Relaxed structures: amorphous Co70B15Fe8Zr7

A learned potential made each cell by melting and quenching, and DFT then relaxed it at 0 K.

A cell of the glass, with its volume free (B15Co69Fe8Zr7), relaxed in r2SCAN:
99
Lattice="10.2553 0 0 0 10.2553 0 0 0 10.2553" pbc="T T T"
Co 5.555 6.8 0.115
Co 1.163 5.692 0.248
Fe 5.199 9.321 0.239
Co 3.591 5.216 0.319
B 0.031 0.329 0.414
B 5.935 1.133 0.687
Co 5.165 3.137 0.706
Co 0.086 8.614 0.762
Co 1.714 1.392 0.885
Zr 7.915 4.802 0.877
B 1.823 7.431 1.044
B 8.423 7.647 1.046
Co 2.637 9.297 1.138
Co 8.111 9.821 1.13
Co 7.471 2.102 1.342
Co 9.907 2.682 1.252
Co 4.088 1.048 1.437
Co 10.067 6.629 1.849
Co 6.542 7.99 1.87
Co 5.499 5.214 2.009
Co 3.863 7.15 1.986
Zr 2.788 3.43 2.133
Co 0.143 0.22 2.363
Co 6.14 0.195 2.461
Co 1.994 5.922 2.598
Co 10.2 4.572 2.732
Co 8.908 8.435 2.932
Fe 5.766 2.727 3.013
Co 7.936 6.227 3.047
Fe 4.301 9.196 3.097
Co 2.433 0.815 3.235
Co 8.186 3.527 3.261
Zr 1.512 8.547 3.325
Fe 0.49 2.353 3.428
B 4.443 0.999 3.46
Zr 8.315 0.927 3.604
Co 5.477 6.962 3.763
Co 4.155 4.874 3.968
Co 6.854 8.896 4.156
Co 10.239 6.591 4.339
Co 6.532 4.834 4.441
Co 3.853 2.626 4.47
Co 1.462 4.453 4.562
Fe 2.806 6.583 4.814
Co 0.569 0.336 4.881
Co 5.663 0.676 5.072
Co 9.039 4.716 5.126
Fe 7.719 6.956 5.239
Co 9.304 8.781 5.165
Co 7.007 2.688 5.257
Co 1.738 2.309 5.439
Co 3.064 0.28 5.62
Co 9.568 2.363 5.595
Co 5.07 5.962 5.93
Co 1.235 8.237 5.894
Zr 4.702 8.539 5.875
Co 8.114 0.36 6.147
B 7.199 8.83 6.145
Co 3.182 4.447 6.327
Co 1.051 5.881 6.419
B 7.113 5.461 6.5
Co 4.33 2.356 6.61
Co 5.744 4.076 7.037
B 4.704 0.502 7.12
Co 0.488 3.681 7.143
Co 8.07 3.75 7.072
Co 0.185 10.243 7.134
Co 3.141 7.143 7.218
B 2.142 9.439 7.183
Co 6.458 1.722 7.308
Co 9.091 5.968 7.264
Co 6.641 7.259 7.365
Co 8.742 8.35 7.405
Co 6.267 9.615 7.829
Zr 2.341 1.658 7.927
Co 8.715 1.757 7.87
Co 4.754 5.921 8.343
Co 3.739 9.458 8.306
Co 2.418 5.244 8.432
Zr 0.94 7.695 8.531
B 0.41 5.308 8.561
B 5.105 7.984 8.586
Co 7.146 5.42 8.689
Fe 4.171 3.607 8.764
Co 4.892 1.26 9.137
Co 9.306 4.025 9.078
Co 9.221 9.698 9.142
Co 6.788 3.099 9.206
Co 0.111 1.703 9.269
Co 1.475 9.934 9.299
Co 7.306 0.738 9.497
Co 7.293 8.187 9.604
Co 9.177 6.631 9.657
Fe 1.534 3.517 9.784
Co 3.305 7.509 9.811
B 3.238 0.389 9.962
B 8.548 2.39 9.991
B 5.617 4.816 9.974
B 3.358 2.262 10.199

A cell of the glass, with its volume free (B15Co71Fe8Zr7), relaxed in r2SCAN:
101
Lattice="10.3277 0 0 0 10.3277 0 0 0 10.3277" pbc="T T T"
Co 5.764 1.446 0.02
B 0.594 2.299 0.214
Co 9.201 4.237 0.208
Co 4.887 6.97 0.373
Co 9.12 1.612 0.472
Co 6.984 8.116 0.547
Co 2.571 6.203 0.795
Co 3.042 8.472 0.964
Co 2.546 2.642 1.094
B 4.606 2.679 1.116
Co 9.104 7.154 1.08
Co 1.129 0.546 1.257
Co 3.721 0.543 1.251
Co 4.582 4.694 1.336
Co 9.081 9.629 1.257
Co 7.198 5.794 1.358
Co 0.767 8.382 1.4
Zr 7.111 3.104 1.503
Co 6.872 0.104 1.932
Co 0.437 5.732 1.919
B 5.362 1.412 2.104
Co 0.186 3.062 2.078
Co 5.077 8.861 2.08
B 8.933 4.691 2.215
B 5.752 6.93 2.156
Co 2.306 4.407 2.546
B 2.015 7.138 2.488
Co 8.966 1.304 2.716
B 9.396 8.296 2.792
Co 3.874 6.605 2.878
Co 7.323 7.985 2.941
Co 4.281 2.814 3.139
Fe 2.613 9.259 3.133
Fe 2.28 1.484 3.191
B 8.393 9.734 3.292
Co 8.884 6.295 3.396
Co 0.178 10.008 3.551
Co 4.628 0.269 3.722
B 3.923 4.717 3.726
Co 6.519 1.893 3.814
Co 8.508 3.301 3.821
Zr 6.391 5.198 3.789
Co 0.647 7.65 3.757
Co 0.113 4.436 4.004
Co 5.133 7.985 4.245
Co 0.299 1.903 4.407
Co 2.02 5.862 4.386
Co 6.719 9.658 4.591
B 10.245 6.203 4.898
Fe 8.501 0.845 5.012
B 3.999 1.578 5.036
Fe 8.898 8.338 5.009
Co 2.891 7.921 5.126
B 1.233 9.056 5.05
Zr 2.275 3.505 5.319
Co 4.285 5.917 5.333
Co 2.264 0.436 5.369
Fe 5.027 3.401 5.375
Co 8.508 5.278 5.521
Co 7.352 3.127 5.815
Co 6.725 7.356 5.815
Co 6.036 1.151 5.963
Co 9.7 3.193 6.076
Co 0.558 7.51 6.196
Co 10.259 10.084 6.203
Co 6.379 5.124 6.58
Zr 4.557 9.444 6.611
Co 0.254 5.236 6.751
Co 2.541 6.273 6.939
Co 0.946 1.764 6.98
Co 3.602 2.007 6.982
Fe 7.791 9.477 6.991
Co 8.434 1.517 7.273
Co 4.14 4.402 7.314
Co 8.571 6.835 7.266
Co 2.018 8.906 7.273
Co 4.907 6.704 7.458
B 9.774 8.533 7.452
B 2.42 0.473 7.642
Co 5.857 2.807 7.823
Co 8.29 4.219 7.808
Co 1.828 4.035 7.981
Co 6.262 0.496 8.154
Co 6.382 8.141 8.481
Co 10.059 2.813 8.726
B 10.092 4.835 8.703
Co 4.111 0.905 8.909
Fe 3.554 7.865 8.879
Zr 0.001 0.075 9.016
Zr 0.834 7.037 9.09
Co 2.034 1.921 9.177
Co 3.428 5.493 9.202
Co 8.791 8.367 9.23
Co 7.669 2.38 9.27
Zr 6.135 5.056 9.299
Co 4 3.205 9.5
Co 8.504 6.107 9.456
Co 2.469 9.817 9.586
Co 7.536 10.233 9.908
Co 5.091 9.408 10.015
Fe 1.326 4.331 10.304

A cell of the glass, with its volume free (B15Co69Fe8Zr7), relaxed in r2SCAN:
99
Lattice="10.2623 0 0 0 10.2623 0 0 0 10.2623" pbc="T T T"
Co 3.583 1.142 0.09
Co 7.602 1.719 0.3
Co 6.957 9.352 0.265
B 1.377 0.484 0.37
Co 1.662 2.532 0.377
Co 5.209 7.632 0.385
Co 1.295 7.06 0.523
Co 2.898 9.08 0.595
Co 9.216 7.756 0.858
B 0.219 3.788 1.032
Co 8.4 3.863 1.1
B 4.269 4.705 1.147
B 8.151 5.948 1.128
Co 2.144 4.754 1.313
Co 6.211 5.399 1.288
Co 5.587 0.891 1.4
Co 10.016 1.648 1.549
Co 0.557 9.359 1.613
Co 3.618 6.637 1.745
Co 3.76 2.925 1.882
Co 7.117 7.595 1.928
Co 10.012 5.546 2.014
Co 8.322 9.91 2.023
Co 6.132 3.122 2.249
Fe 4.779 8.996 2.218
B 1.614 6.352 2.433
B 0.312 7.529 2.401
Zr 2.634 0.753 2.569
Co 7.962 1.872 2.713
B 9.628 3.506 2.66
Co 1.358 3.07 2.929
B 5.576 6.778 2.855
Fe 2.282 8.293 3.081
Co 4.79 4.919 3.176
Zr 7.694 4.904 3.496
Fe 10.137 0.078 3.635
Fe 8.749 7.918 3.647
Co 5.275 1.233 3.709
Co 2.501 5.06 3.683
Co 6.264 8.645 4.037
Co 4.042 7.037 4.23
Co 9.666 2.261 4.283
Co 3.464 2.953 4.302
B 5.603 3.439 4.262
Co 0.699 6.886 4.283
Co 0.033 4.663 4.381
Co 4.066 9.556 4.44
Co 7.833 10.255 4.376
B 1.355 1.571 4.529
Co 7.205 2.273 4.91
Co 1.798 9.931 4.875
Co 6.214 6.511 5.014
Co 1.397 3.258 5.523
Co 4.428 4.914 5.529
Co 8.986 6.153 5.519
Co 10.027 8.926 5.564
Co 2.36 7.843 5.763
Fe 1.956 5.523 5.912
Co 5.096 2.654 6.012
Co 6.793 4.436 5.964
Co 2.942 1.323 6.199
Co 8.898 3.351 6.216
Co 4.843 8.245 6.347
B 3.334 9.578 6.342
Zr 5.726 0.363 6.444
Co 8.574 0.85 6.37
Co 0.485 1.23 6.449
B 3.848 6.557 6.398
B 3.281 3.442 6.454
Zr 7.665 8.207 6.516
Co 0.153 4.679 7.244
Co 1.506 9.521 7.242
Co 5.722 6.283 7.452
Co 8.121 5.384 7.634
Zr 0.293 7.166 7.599
B 9.698 9.643 7.591
Fe 7.107 2.477 7.79
Fe 5.284 4.074 7.848
Co 3.214 5.12 7.783
Co 1.822 3.092 7.884
Fe 4.062 2.084 8.17
Co 3.723 9.999 8.293
Co 7.864 0.181 8.406
Co 5.941 8.659 8.504
Co 1.706 0.985 8.728
Zr 3.294 7.505 8.704
Co 8.656 8.304 8.944
Zr 9.645 2.691 9.028
Co 5.8 0.823 9.213
Co 7.179 4.34 9.435
Co 1.316 4.924 9.408
Co 0.898 9.031 9.426
Co 4.933 5.552 9.633
Co 7.155 6.727 9.624
Co 3.395 3.752 9.748
Co 9.414 5.664 9.736
Co 9.377 0.046 10.143
B 4.768 9.562 10.11
Co 5.51 2.991 10.226

A cell of the glass, with its volume free (B15Co71Fe8Zr7), relaxed in r2SCAN:
101
Lattice="10.3263 0 0 0 10.3263 0 0 0 10.3263" pbc="T T T"
Co 7.779 6.436 0.015
Co 0.092 2.365 0.216
Co 5.43 5.897 0.194
Co 4.001 1.441 0.339
Co 3.194 5.29 0.499
B 8.326 2.596 0.56
Zr 8.498 8.859 0.637
Zr 0.994 7.076 0.802
Co 0.527 10.179 0.877
Co 2.84 9.569 0.951
Co 1.274 4.361 1.412
Zr 5.73 10.212 1.352
Co 1.863 1.647 1.461
Co 5.866 3.045 1.648
Co 3.811 7.505 1.575
Co 3.518 3.151 1.944
Co 8.998 3.742 2.119
Co 6.912 5.06 2.128
Co 8.926 6.663 2.132
Co 7.598 1.523 2.179
B 3.523 0.779 2.314
Co 4.568 5.236 2.399
B 2.541 6.018 2.44
Zr 6.235 7.454 2.546
Fe 9.731 0.86 2.649
Co 10.235 8.622 2.576
Co 0.701 2.874 3.135
Co 1.712 10.252 3.072
Co 1.977 7.901 3.245
Co 5.186 1.441 3.262
Co 4.11 9.378 3.299
Fe 0.304 5.477 3.387
Co 8.197 9.277 3.353
Co 2.487 4.491 3.744
Co 6.989 3.276 3.91
Co 4.596 3.531 3.996
Co 8.202 5.491 3.995
Co 3.821 6.778 4.042
Co 2.777 1.864 4.054
Co 6.263 9.931 4.389
Co 8.255 1.196 4.547
Co 5.758 5.468 4.599
Co 9.531 7.372 4.577
Co 9.342 3.49 4.733
B 5.155 8.225 4.742
Co 0.373 9.349 4.734
Co 0.516 1.29 4.906
Co 7.071 7.484 5.016
B 6.386 1.643 5.132
Co 1.609 6.471 5.132
Co 4.554 1.032 5.515
Co 1.318 3.601 5.587
Zr 2.958 9.175 5.627
Fe 8.594 9.504 5.749
B 3.541 2.868 5.765
Co 3.567 5.005 5.84
B 7.662 2.818 5.878
Co 5.541 3.273 6.102
Co 7.465 4.885 6.122
Co 9.884 5.509 6.081
Co 4.815 7.04 6.313
Co 2.252 1.533 6.561
Co 9.336 1.707 6.706
B 5.498 5.206 6.718
Co 0.376 7.954 6.795
B 9.158 3.735 6.884
B 1.478 5.164 6.921
Co 8.352 7.272 6.904
Fe 0.591 0.027 7.007
Zr 6.063 9.162 6.965
Co 7.026 1.393 7.21
Co 2.56 6.856 7.235
Co 2.98 3.681 7.672
B 10.32 4.828 7.937
B 4.228 7.897 8.009
Zr 4.407 1.475 8.065
Co 0.727 2.894 8.106
Co 6.426 6.412 8.146
Co 2.467 9.197 8.09
Co 8.733 9.623 8.081
Co 6.291 3.824 8.201
Co 8.384 5.131 8.243
Co 4.2 5.559 8.355
B 10.065 1.112 8.688
Co 8.613 2.793 8.739
B 1.38 7.498 8.682
B 7.575 8.028 8.76
Fe 9.619 7.064 8.873
Co 1.577 5.392 9.023
Co 1.84 0.935 9.24
Fe 0.397 9.259 9.19
Co 6.689 10.123 9.198
Co 4.301 9.623 9.395
Co 3.213 7.412 9.636
Co 6.554 1.962 9.873
Co 2.357 3.179 9.903
Co 5.832 8.022 9.908
Fe 4.736 3.659 9.982
Co 8.682 0.792 10.113
Fe 9.764 4.64 10.165
Co 7.282 4.225 10.318
